Relaxed crystal structures

CsI (P63/mmc), relaxed in r2SCAN:
{"group": "P6_3/mmc", "cell": {"a": 6.637, "c": 7.733}, "sites": [["Cs", "2c", "1/3", "2/3", 0.25], ["I", "2d", "1/3", "2/3", 0.75]]}

Cs8I7 (Fm-3m), relaxed in r2SCAN:
{"group": "Fm-3m", "cell": {"a": 15.567}, "sites": [["Cs", "24e", 0.2489, 0, 0], ["Cs", "8c", 0.25, 0.25, 0.25], ["I", "4b", 0.5, 0.5, 0.5], ["I", "24d", 0, 0.25, 0.25]]}

Cs9I7 (C2/m), relaxed in r2SCAN:
{"group": "C2/m", "cell": {"a": 9.521, "b": 16.864, "c": 13.339, "beta": 90.98}, "sites": [["Cs", "4g", 0, 0.1663, 0], ["Cs", "2b", 0, 0.5, 0], ["Cs", "4i", 0.8305, 0, 0.3304], ["Cs", "8j", 0.8331, 0.3317, 0.3347], ["I", "8j", 0.1626, 0.3325, 0.1696], ["I", "2d", 0, 0.5, 0.5], ["I", "4h", 0, 0.165, 0.5]]}

Cs7I6 (R-3), relaxed in r2SCAN:
{"group": "R-3", "cell": {"a": 14.556, "c": 13.477}, "sites": [["Cs", "3b", 0, 0, 0.5], ["Cs", "18f", 0.4306, 0.1442, 0.4993], ["I", "18f", 0.4281, 0.1417, -0.001]]}

Cs6I5 (C2/m), relaxed in r2SCAN:
{"group": "C2/m", "cell": {"a": 9.531, "b": 16.5, "c": 9.528, "beta": 109.51}, "sites": [["Cs", "4i", 0.7522, 0, 0.2499], ["Cs", "8j", 0.2479, 0.1654, 0.2481], ["I", "4g", 0, 0.3337, 0], ["I", "2d", 0, 0.5, 0.5], ["I", "4h", 0, 0.1683, 0.5]]}
